Relaxed structures from a DFT study of As on Si's site next to As on Si's site in Si (Fd-3m)

They can include metastable forms and reference structures, such as a clean host or a free molecule. Learned potentials proposed many of the starting structures, and made any amorphous part.

The perfect supercell (Si256), relaxed in HSEsol:
256
Lattice="-10.831 10.831 10.831 10.831 -10.831 10.831 10.831 10.831 -10.831" pbc="T T T"
Si 9.477 9.477 -9.477
Si 10.83 8.123 -8.123
Si 8.123 10.831 -8.123
Si 9.476 6.769 -6.769
Si 6.769 9.477 -6.769
Si 5.415 5.415 -5.415
Si 10.83 5.415 -5.415
Si 8.123 8.123 -5.415
Si 5.415 10.831 -5.415
Si 4.061 4.062 -4.061
Si 9.477 4.062 -4.061
Si 14.892 4.062 -4.061
Si 6.769 6.769 -4.061
Si 12.184 6.769 -4.061
Si 4.061 9.477 -4.061
Si 9.477 9.477 -4.061
Si 6.769 12.185 -4.061
Si 4.061 14.892 -4.061
Si 5.415 2.708 -2.708
Si 10.83 2.708 -2.707
Si 16.246 2.708 -2.707
Si 2.707 5.415 -2.708
Si 8.123 5.415 -2.707
Si 13.538 5.415 -2.707
Si 5.415 8.123 -2.707
Si 10.83 8.123 -2.708
Si 2.707 10.831 -2.708
Si 8.123 10.831 -2.708
Si 5.415 13.539 -2.707
Si 2.707 16.246 -2.708
Si 4.061 1.354 -1.354
Si 9.477 1.354 -1.354
Si 14.892 1.354 -1.354
Si 1.353 4.062 -1.354
Si 6.769 4.062 -1.354
Si 12.184 4.062 -1.354
Si 4.061 6.769 -1.354
Si 9.477 6.769 -1.354
Si 1.353 9.477 -1.354
Si 6.769 9.477 -1.354
Si 4.061 12.185 -1.354
Si 1.353 14.893 -1.354
Si 0 0 0
Si 5.415 0 0
Si 10.83 0 0
Si 16.246 0 0
Si 2.707 2.708 0
Si 8.123 2.708 0
Si 13.538 2.708 0
Si -0.001 5.416 0
Si 5.415 5.416 0
Si 10.83 5.415 0
Si 2.707 8.123 0
Si 8.123 8.123 0
Si -0.001 10.831 0
Si 5.415 10.831 0
Si 2.707 13.539 0
Si -0.001 16.246 0
Si 4.061 -1.354 1.354
Si 9.476 -1.354 1.354
Si 14.892 -1.354 1.354
Si 1.353 1.354 1.354
Si 6.769 1.354 1.354
Si 12.184 1.354 1.354
Si 17.6 1.354 1.354
Si -1.354 4.062 1.354
Si 4.061 4.062 1.354
Si 9.476 4.062 1.354
Si 14.892 4.062 1.354
Si 1.353 6.769 1.354
Si 6.769 6.769 1.354
Si 12.184 6.769 1.354
Si -1.354 9.477 1.354
Si 4.061 9.477 1.354
Si 9.476 9.477 1.354
Si 1.353 12.185 1.354
Si 6.769 12.185 1.354
Si -1.354 14.893 1.354
Si 4.061 14.893 1.354
Si 1.353 17.6 1.354
Si 5.415 -2.708 2.708
Si 10.83 -2.708 2.708
Si 16.246 -2.708 2.708
Si 2.707 0 2.708
Si 8.123 0 2.708
Si 13.538 0 2.708
Si -0.001 2.708 2.708
Si 5.415 2.708 2.708
Si 10.83 2.708 2.708
Si 16.246 2.708 2.708
Si -2.708 5.415 2.708
Si 2.707 5.416 2.708
Si 8.123 5.415 2.708
Si 13.538 5.416 2.708
Si -0.001 8.123 2.708
Si 5.415 8.123 2.708
Si 10.83 8.123 2.708
Si -2.708 10.831 2.708
Si 2.707 10.831 2.708
Si 8.123 10.831 2.708
Si -0.001 13.539 2.708
Si 5.415 13.539 2.708
Si -2.708 16.246 2.708
Si 2.707 16.247 2.708
Si 4.061 -4.062 4.062
Si 9.476 -4.062 4.062
Si 14.892 -4.062 4.062
Si 1.353 -1.354 4.062
Si 6.769 -1.354 4.062
Si 12.184 -1.354 4.062
Si -1.354 1.354 4.062
Si 4.061 1.354 4.062
Si 9.477 1.354 4.062
Si 14.892 1.354 4.062
Si -4.062 4.062 4.062
Si 1.353 4.062 4.062
Si 6.769 4.062 4.062
Si 12.184 4.062 4.062
Si -1.354 6.769 4.062
Si 4.061 6.769 4.062
Si 9.476 6.769 4.062
Si -4.062 9.477 4.062
Si 1.353 9.477 4.062
Si 6.769 9.477 4.062
Si -1.354 12.185 4.062
Si 4.061 12.185 4.062
Si -4.062 14.893 4.062
Si 1.353 14.893 4.062
Si 5.415 -5.415 5.416
Si 10.83 -5.416 5.416
Si 2.707 -2.708 5.416
Si 8.123 -2.708 5.416
Si 13.538 -2.708 5.416
Si -0.001 0 5.416
Si 5.415 0 5.416
Si 10.83 0 5.416
Si -2.708 2.708 5.416
Si 2.707 2.708 5.416
Si 8.123 2.708 5.416
Si 13.538 2.708 5.416
Si -5.416 5.415 5.416
Si 0 5.416 5.416
Si 5.415 5.416 5.416
Si 10.83 5.415 5.416
Si -2.708 8.123 5.416
Si 2.707 8.123 5.416
Si 8.123 8.123 5.416
Si -5.416 10.831 5.416
Si -0.001 10.831 5.416
Si 5.415 10.831 5.416
Si -2.708 13.539 5.416
Si 2.707 13.539 5.416
Si 9.476 -6.769 6.77
Si 6.769 -4.062 6.77
Si 12.184 -4.062 6.77
Si 4.061 -1.354 6.77
Si 9.476 -1.354 6.77
Si 1.353 1.354 6.77
Si 6.769 1.354 6.77
Si 12.184 1.354 6.77
Si -1.354 4.062 6.769
Si 4.061 4.062 6.77
Si 9.477 4.062 6.77
Si -4.062 6.769 6.77
Si 1.353 6.769 6.77
Si 6.769 6.769 6.77
Si 12.184 6.769 6.77
Si -6.77 9.477 6.77
Si -1.354 9.477 6.77
Si 4.061 9.477 6.77
Si 9.477 9.477 6.77
Si -4.062 12.185 6.77
Si 1.353 12.185 6.77
Si 6.769 12.185 6.77
Si 10.83 -8.123 8.123
Si 8.123 -5.415 8.123
Si 5.415 -2.708 8.123
Si 10.83 -2.708 8.124
Si 2.707 0 8.123
Si 8.123 0 8.123
Si -0.001 2.708 8.123
Si 5.415 2.708 8.123
Si 10.83 2.708 8.124
Si -2.708 5.416 8.123
Si 2.707 5.415 8.123
Si 8.123 5.416 8.123
Si -5.416 8.123 8.123
Si -0.001 8.123 8.123
Si 5.415 8.123 8.124
Si 10.83 8.123 8.123
Si -8.124 10.831 8.123
Si -2.708 10.831 8.123
Si 2.707 10.831 8.123
Si 8.123 10.831 8.123
Si 9.476 -9.477 9.477
Si 6.769 -6.769 9.477
Si 4.061 -4.062 9.477
Si 9.477 -4.062 9.477
Si 1.353 -1.354 9.477
Si 6.769 -1.354 9.477
Si -1.354 1.354 9.477
Si 4.061 1.354 9.477
Si 9.476 1.354 9.477
Si -4.062 4.062 9.477
Si 1.353 4.062 9.477
Si 6.769 4.062 9.477
Si -6.77 6.769 9.477
Si -1.354 6.769 9.477
Si 4.061 6.769 9.477
Si 9.477 6.769 9.477
Si -9.478 9.477 9.477
Si -4.062 9.477 9.477
Si 1.353 9.477 9.477
Si 6.769 9.477 9.477
Si 8.123 -8.123 10.831
Si 5.415 -5.415 10.831
Si 2.707 -2.708 10.831
Si 8.123 -2.708 10.831
Si -0.001 0 10.831
Si 5.415 0 10.831
Si -2.708 2.708 10.831
Si 2.707 2.708 10.831
Si 8.123 2.708 10.831
Si -5.416 5.415 10.831
Si -0.001 5.415 10.831
Si 5.415 5.415 10.831
Si -8.124 8.123 10.831
Si -2.708 8.123 10.831
Si 2.707 8.123 10.831
Si 8.123 8.123 10.831
Si 6.769 -4.062 12.185
Si 4.061 -1.354 12.185
Si 1.353 1.354 12.185
Si 6.769 1.354 12.185
Si -1.354 4.062 12.185
Si 4.061 4.062 12.185
Si -4.062 6.769 12.185
Si 1.353 6.769 12.185
Si 6.769 6.769 12.185
Si 5.415 -2.708 13.539
Si 2.707 0 13.539
Si -0.001 2.708 13.539
Si 5.415 2.708 13.539
Si -2.708 5.415 13.539
Si 2.707 5.415 13.539
Si 4.061 -4.062 14.893
Si 1.353 -1.354 14.893
Si -1.354 1.354 14.893
Si 4.061 1.354 14.893
Si -4.062 4.062 14.893
Si 1.353 4.062 14.893
Si 2.707 -2.708 16.247
Si -0.001 0 16.247
Si -2.708 2.708 16.247
Si 2.707 2.708 16.247
Si 1.353 1.354 17.601

A periodic cell (As2Si254, charge +2), relaxed in HSEsol:
256
Lattice="-10.831 10.831 10.831 10.831 -10.831 10.831 10.831 10.831 -10.831" pbc="T T T"
Si 10.808 8.14 -8.114
Si 9.471 12.185 -6.768
Si 14.875 6.761 -6.747
Si 12.175 9.46 -6.747
Si 5.415 5.416 -5.415
Si 10.829 5.415 -5.41
Si 8.12 8.126 -5.415
Si 5.412 10.831 -5.414
Si 9.474 4.06 -4.058
Si 14.888 4.061 -4.059
Si 6.768 6.768 -4.061
Si 12.178 6.764 -4.051
Si 4.061 9.476 -4.062
Si 9.476 9.474 -4.059
Si 6.769 12.182 -4.063
Si 4.069 14.89 -4.063
Si 5.424 2.715 -2.713
Si 10.832 2.709 -2.708
Si 16.246 2.708 -2.707
Si 2.708 5.42 -2.709
Si 8.124 5.418 -2.708
Si 13.539 5.414 -2.702
Si 5.416 8.124 -2.709
Si 10.828 8.125 -2.702
Si 8.122 10.832 -2.707
Si 5.413 13.533 -2.707
Si 4.044 1.375 -1.362
Si 9.482 1.354 -1.352
Si 14.89 1.355 -1.355
Si 6.768 4.067 -1.352
Si 12.183 4.06 -1.351
Si 4.06 6.773 -1.355
Si 9.475 6.769 -1.351
Si 6.77 9.476 -1.355
Si 4.063 12.177 -1.355
Si 1.353 14.875 -1.353
Si 14.891 6.768 -1.349
Si 12.182 9.477 -1.349
Si 10.838 0.002 -0.002
Si 16.241 0.001 0.001
Si 21.639 0.009 0.018
Si 2.707 2.73 0.001
Si 8.124 2.709 -0.008
Si 13.539 2.708 0
Si 18.951 2.708 0.003
Si -0.003 5.42 0.002
Si 5.416 5.423 -0.002
Si 10.828 5.414 0
Si 2.706 8.125 0
Si 8.122 8.124 0
Si 13.537 8.123 0.002
Si 5.416 10.827 0.001
Si 2.705 13.524 -0.001
Si 8.122 13.537 0.003
Si 5.423 16.225 0.017
As 2.671 18.918 -0.035
Si 1.344 1.375 1.338
Si 9.491 -1.353 1.356
Si 14.89 -1.353 1.355
Si 20.285 -1.354 1.354
As 4.095 -1.319 1.389
Si 6.78 1.366 1.38
Si 12.188 1.355 1.355
Si 17.594 1.355 1.353
Si 4.062 4.077 1.356
Si 9.475 4.06 1.357
Si 14.892 4.061 1.353
Si 1.351 6.773 1.354
Si 6.769 6.773 1.355
Si 12.182 6.768 1.353
Si -1.355 9.476 1.355
Si 4.061 9.476 1.355
Si 9.476 9.477 1.353
Si 1.351 12.177 1.356
Si 6.77 12.18 1.353
Si -1.357 14.89 1.363
Si 4.061 14.87 1.354
Si 1.303 17.551 1.408
Si 10.838 -2.71 2.71
Si 16.241 -2.707 2.71
Si 8.14 0 2.708
Si 13.539 0.001 2.71
Si 18.943 0.005 2.713
Si -0.007 2.715 2.718
Si 5.414 2.725 2.708
Si 10.832 2.708 2.706
Si 16.243 2.709 2.709
Si -2.709 5.416 2.709
Si 2.705 5.423 2.71
Si 8.122 5.418 2.706
Si 13.537 5.415 2.704
Si -0.003 8.125 2.71
Si 5.416 8.124 2.71
Si 10.829 8.123 2.705
Si -2.708 10.832 2.706
Si 2.707 10.827 2.71
Si 8.123 10.829 2.709
Si -0.001 13.533 2.707
Si 5.42 13.528 2.714
Si 2.724 16.225 2.717
Si 2.653 0.049 2.758
Si 9.482 -4.061 4.062
Si 14.89 -4.063 4.064
Si 12.188 -1.353 4.063
Si 17.594 -1.355 4.064
Si 6.78 -1.329 4.074
Si 4.086 1.366 4.074
Si 9.483 1.359 4.067
Si 14.893 1.355 4.064
Si -4.062 4.06 4.06
Si 1.354 4.067 4.062
Si 6.773 4.069 4.067
Si 12.186 4.062 4.06
Si -1.355 6.768 4.062
Si 4.061 6.773 4.063
Si 9.476 6.771 4.06
Si 1.351 9.476 4.064
Si 6.77 9.478 4.064
Si -1.357 12.182 4.063
Si 4.059 12.18 4.064
Si -4.065 14.891 4.063
Si 1.343 14.886 4.068
Si 6.769 14.888 4.063
Si -1.362 17.591 4.068
Si 5.424 -5.421 5.423
Si 10.832 -5.417 5.418
Si 2.707 -2.708 5.438
Si 8.124 -2.717 5.418
Si 13.539 -2.708 5.416
Si -0.007 0.009 5.423
Si 5.414 0 5.433
Si 10.832 -0.002 5.416
Si -2.711 2.71 5.418
Si 2.698 2.709 5.418
Si 8.122 2.708 5.416
Si 13.534 2.708 5.417
Si -0.002 5.418 5.417
Si 5.412 5.418 5.416
Si 10.825 5.41 5.409
Si -2.708 8.126 5.414
Si 2.706 8.124 5.416
Si 8.123 8.12 5.417
Si 13.537 8.122 5.401
Si -0.001 10.832 5.416
Si 5.415 10.829 5.417
Si -2.707 13.541 5.414
Si 2.71 13.537 5.416
Si 9.474 -6.767 6.768
Si 14.888 -6.767 6.769
Si 6.768 -4.061 6.776
Si 12.183 -4.059 6.769
Si 4.062 -1.353 6.785
Si 9.475 -1.351 6.769
Si 1.354 1.354 6.776
Si 6.773 1.359 6.777
Si 12.186 1.351 6.77
Si -1.352 4.06 6.768
Si 4.063 4.06 6.769
Si 9.476 4.062 6.77
Si -4.057 6.76 6.763
Si 1.355 6.769 6.769
Si 6.766 6.772 6.77
Si 12.184 6.77 6.752
Si -1.353 9.474 6.769
Si 4.059 9.477 6.77
Si 9.474 9.486 6.768
Si -4.062 12.186 6.765
Si 1.352 12.185 6.77
Si 6.766 12.186 6.768
Si 10.829 -8.119 8.123
Si 8.124 -5.417 8.126
Si 5.416 -2.71 8.132
Si 10.828 -2.709 8.122
Si 2.705 0.002 8.132
Si 8.122 -0.002 8.126
Si 13.537 -0.004 8.123
Si -0.002 2.709 8.126
Si 5.412 2.708 8.126
Si 10.825 2.7 8.119
Si -2.704 5.415 8.123
Si 2.706 5.413 8.122
Si 8.115 5.41 8.119
Si 13.513 5.403 8.111
Si -5.408 8.14 8.102
Si 0.004 8.125 8.122
Si 5.41 8.123 8.123
Si 10.817 8.099 8.111
Si -2.702 10.841 8.118
Si 2.708 10.832 8.122
Si 8.116 10.83 8.124
Si -6.716 6.72 9.428
Si 6.768 -6.769 9.477
Si 12.178 -6.759 9.472
Si 9.475 -4.059 9.477
Si 6.769 -1.353 9.481
Si 12.182 -1.355 9.476
Si -1.355 1.353 9.477
Si 4.061 1.355 9.481
Si 9.476 1.351 9.48
Si -4.057 4.055 9.468
Si 1.355 4.06 9.477
Si 6.766 4.062 9.48
Si -1.345 6.764 9.472
Si 4.059 6.768 9.476
Si 9.459 6.769 9.478
Si -4.041 9.46 9.469
Si 1.357 9.477 9.476
Si 6.76 9.479 9.476
Si 5.416 -5.417 10.833
Si 8.123 -2.708 10.833
Si -0.003 0.001 10.833
Si 5.416 0.001 10.832
Si 10.829 -0.004 10.831
Si 2.706 2.708 10.833
Si 8.123 2.709 10.828
Si 0.004 5.414 10.833
Si 5.411 5.414 10.831
Si 10.817 5.403 10.807
Si -2.687 8.123 10.831
Si 2.708 8.123 10.831
Si 8.107 8.122 10.83
Si -5.367 10.88 10.778
Si 9.475 -6.767 12.182
Si 6.77 -4.063 12.184
Si 4.061 -1.353 12.184
Si 1.351 1.355 12.184
Si 6.77 1.356 12.186
Si -1.353 4.061 12.182
Si 4.059 4.061 12.186
Si -4.041 6.761 12.168
Si 1.357 6.768 12.185
Si 6.76 6.767 12.187
Si 5.416 -2.707 13.535
Si 2.707 0.001 13.535
Si -0.001 2.708 13.54
Si 5.415 2.709 13.537
Si -2.702 5.409 13.549
Si 2.708 5.414 13.541
Si 8.117 5.416 13.538
Si -5.367 8.07 13.588
Si 4.063 -4.064 14.885
Si 1.351 -1.352 14.885
Si 6.77 -1.355 14.888
Si -1.357 1.355 14.891
Si 4.059 1.355 14.888
Si 1.352 4.061 14.893
Si 5.413 -5.415 16.241
Si -0.001 -0.001 16.241
Si 5.42 0.005 16.237
Si -2.707 2.705 16.249
Si 2.709 2.708 16.245
Si 4.061 -1.354 17.579
Si 1.343 1.36 17.594
Si 2.724 0.009 18.933
Si 1.303 -1.3 20.259
Si -1.362 1.36 20.299

A periodic cell (As2Si254, charge +1, net moment 1 μB), relaxed in HSEsol:
256
Lattice="-10.831 10.831 10.831 10.831 -10.831 10.831 10.831 10.831 -10.831" pbc="T T T"
Si 10.829 10.822 -10.822
Si 10.829 8.132 -8.131
Si 6.768 9.475 -6.769
Si 9.476 12.183 -6.77
Si 5.416 5.412 -5.412
Si 10.832 5.417 -5.414
Si 8.127 8.124 -5.42
Si 5.415 10.83 -5.415
Si 4.06 4.057 -4.057
Si 9.476 4.061 -4.061
Si 14.891 4.066 -4.065
Si 6.772 6.769 -4.064
Si 12.183 6.768 -4.057
Si 4.063 9.476 -4.062
Si 9.481 9.476 -4.065
Si 6.77 12.184 -4.062
Si 5.419 2.703 -2.703
Si 10.831 2.709 -2.709
Si 16.247 2.711 -2.711
Si 2.709 5.416 -2.708
Si 8.124 5.416 -2.709
Si 13.54 5.415 -2.706
Si 5.418 8.123 -2.71
Si 10.83 8.125 -2.706
Si 2.709 10.828 -2.707
Si 8.126 10.831 -2.711
Si 5.413 13.537 -2.709
Si 9.479 1.355 -1.352
Si 14.892 1.357 -1.357
Si 6.77 4.064 -1.352
Si 12.185 4.062 -1.354
Si 4.062 6.771 -1.355
Si 9.477 6.77 -1.354
Si 6.772 9.477 -1.357
Si 4.064 12.18 -1.355
Si 4.065 17.531 -1.423
Si 4.052 1.355 -1.345
Si 1.357 9.477 -1.35
As 2.615 18.861 -0.092
Si 10.835 0.002 -0.002
Si 16.244 0.002 -0.001
Si 5.484 0.069 -0.004
Si 2.71 2.72 0.003
Si 8.143 2.728 -0.002
Si 13.54 2.708 -0.001
Si -0.001 5.416 0.002
Si 5.417 5.42 -0.002
Si 10.838 5.423 -0.002
Si 2.709 8.123 0.002
Si 8.124 8.125 -0.001
Si 0 10.828 0.002
Si 5.417 10.829 -0.001
Si 2.704 13.528 -0.003
Si 5.406 16.245 0.009
Si 1.362 1.355 1.345
Si 9.487 -1.351 1.357
As 4.153 -1.262 1.447
Si 6.806 1.391 1.381
Si 12.187 1.354 1.352
Si 17.599 1.354 1.353
Si -1.35 4.057 1.353
Si 4.064 4.072 1.357
Si 9.49 4.075 1.356
Si 14.894 4.061 1.353
Si 1.352 6.771 1.355
Si 6.769 6.772 1.352
Si 12.188 6.773 1.354
Si -1.355 9.476 1.356
Si 4.06 9.477 1.353
Si 9.476 9.479 1.353
Si 1.352 12.18 1.357
Si 6.769 12.184 1.353
Si 4.059 14.88 1.352
Si 1.284 17.531 1.359
Si 10.835 -2.71 2.71
Si 16.244 -2.709 2.71
Si 8.143 0.006 2.714
Si 13.538 -0.004 2.704
Si 18.949 0.001 2.71
Si 0.004 2.703 2.712
Si 5.421 2.728 2.714
Si 10.836 2.709 2.704
Si 16.246 2.708 2.708
Si -2.705 5.412 2.709
Si 2.705 5.42 2.71
Si 8.124 5.421 2.704
Si 13.54 5.416 2.705
Si -0.003 8.123 2.711
Si 5.411 8.123 2.704
Si 10.831 8.125 2.705
Si -2.708 10.83 2.708
Si 2.706 10.829 2.71
Si 8.123 10.831 2.708
Si -0.002 13.537 2.706
Si 5.416 13.534 2.709
Si 2.716 16.245 2.7
Si 5.484 -2.712 2.777
Si 2.703 0.069 2.778
Si 4.052 -4.053 4.063
Si 9.479 -4.06 4.063
Si 14.892 -4.065 4.065
Si 1.362 -1.363 4.064
Si 12.187 -1.356 4.062
Si 6.806 -1.327 4.099
Si 14.894 1.346 4.054
Si 4.088 1.391 4.099
Si 9.489 1.361 4.069
Si -4.061 4.061 4.061
Si 1.355 4.064 4.063
Si 6.776 4.074 4.069
Si 12.188 4.06 4.057
Si -1.357 6.769 4.065
Si 4.059 6.772 4.062
Si 9.475 6.773 4.057
Si -4.062 9.475 4.061
Si 1.35 9.477 4.064
Si 6.761 9.479 4.054
Si -1.355 12.184 4.063
Si 4.06 12.184 4.062
Si -4.063 14.892 4.063
Si 1.349 14.897 4.058
Si 6.767 14.892 4.061
Si -1.35 17.596 4.058
Si 5.419 -5.412 5.411
Si 10.831 -5.417 5.417
Si 2.71 -2.705 5.428
Si 8.143 -2.71 5.436
Si 13.54 -2.709 5.416
Si 0.003 0.004 5.412
Si 5.421 0.006 5.436
Si 10.836 -0.004 5.417
Si -2.708 2.708 5.416
Si 2.705 2.727 5.436
Si 8.123 2.708 5.416
Si 13.536 2.694 5.403
Si -0.002 5.416 5.417
Si 5.411 5.421 5.417
Si 10.824 5.409 5.403
Si 16.244 5.414 5.414
Si -2.713 8.124 5.42
Si 2.706 8.125 5.416
Si 8.11 8.121 5.403
Si 13.535 8.12 5.406
Si -0.004 10.832 5.419
Si 5.415 10.831 5.416
Si 10.829 10.829 5.414
Si -2.708 13.539 5.416
Si 2.708 13.543 5.411
Si 14.894 4.042 6.75
Si 12.178 6.763 6.749
Si 9.457 9.479 6.75
Si 9.476 -6.77 6.769
Si 6.77 -4.06 6.772
Si 12.185 -4.062 6.77
Si 4.064 -1.351 6.78
Si 9.49 -1.352 6.783
Si 12.188 1.348 6.768
Si 1.355 1.355 6.772
Si 6.776 1.361 6.782
Si -1.354 4.061 6.769
Si 4.063 4.075 6.783
Si 9.476 4.061 6.769
Si -4.066 6.765 6.774
Si 1.353 6.77 6.77
Si 6.763 6.773 6.768
Si -1.358 9.476 6.774
Si 4.06 9.479 6.769
Si -4.063 12.183 6.769
Si 1.353 12.188 6.767
Si 6.768 12.186 6.769
Si 10.832 -8.123 8.125
Si 8.124 -5.417 8.124
Si 5.417 -2.71 8.128
Si 10.838 -2.71 8.131
Si 2.705 0.002 8.128
Si 8.124 -0.004 8.129
Si -0.002 2.709 8.124
Si 5.411 2.709 8.129
Si 10.824 2.695 8.117
Si -2.707 5.417 8.125
Si 2.705 5.423 8.131
Si 8.11 5.409 8.117
Si 13.511 5.378 8.087
Si -5.424 8.132 8.122
Si 0.001 8.125 8.123
Si 5.412 8.125 8.124
Si 10.793 8.096 8.087
Si -8.115 10.822 8.122
Si -2.713 10.835 8.127
Si 2.707 10.834 8.121
Si 8.121 10.829 8.122
Si 12.115 9.481 9.408
Si 6.772 -6.772 9.477
Si 12.183 -6.765 9.476
Si 4.062 -4.063 9.48
Si 9.477 -4.062 9.478
Si 1.352 -1.353 9.48
Si 6.769 -1.356 9.481
Si 9.475 1.348 9.481
Si -1.357 1.357 9.477
Si 4.059 1.354 9.481
Si 12.178 4.041 9.471
Si -4.066 4.066 9.473
Si 1.353 4.062 9.478
Si 6.763 4.06 9.481
Si -1.35 6.768 9.476
Si 4.061 6.773 9.481
Si 9.456 6.763 9.471
Si -4.061 9.468 9.486
Si 1.355 9.478 9.475
Si 6.765 9.48 9.476
Si 8.127 -8.128 10.832
Si 5.418 -5.418 10.832
Si 2.709 -2.706 10.831
Si 8.124 -2.709 10.833
Si -0.003 0.003 10.832
Si 5.411 -0.004 10.832
Si -2.713 2.712 10.832
Si 2.706 2.708 10.833
Si 8.11 2.695 10.829
Si 0.001 5.415 10.833
Si 5.412 5.416 10.833
Si 10.793 5.378 10.804
Si -2.696 8.126 10.834
Si 2.707 8.125 10.833
Si 8.112 8.12 10.828
Si 6.772 -4.065 12.185
Si 4.06 -1.355 12.185
Si 6.761 1.346 12.187
Si 1.35 1.357 12.185
Si 9.457 4.042 12.187
Si -1.358 4.066 12.184
Si 4.06 4.061 12.187
Si -4.061 6.778 12.176
Si 1.355 6.767 12.186
Si 6.764 6.768 12.188
Si 4.061 9.476 12.184
Si 9.464 9.475 12.183
Si 5.417 -2.709 13.537
Si 2.706 0.002 13.537
Si -0.004 2.711 13.54
Si 5.414 2.708 13.539
Si -2.713 5.419 13.543
Si 2.707 5.413 13.542
Si 8.121 5.414 13.538
Si 4.064 -4.063 14.889
Si 1.352 -1.351 14.889
Si -1.355 1.355 14.892
Si 4.06 1.354 14.892
Si 1.353 4.059 14.896
Si 5.416 0.001 16.242
Si -2.708 2.708 16.247
Si 2.708 2.703 16.251
Si 4.059 -1.356 17.588
Si 1.349 1.35 17.605
Si -1.35 1.35 20.304
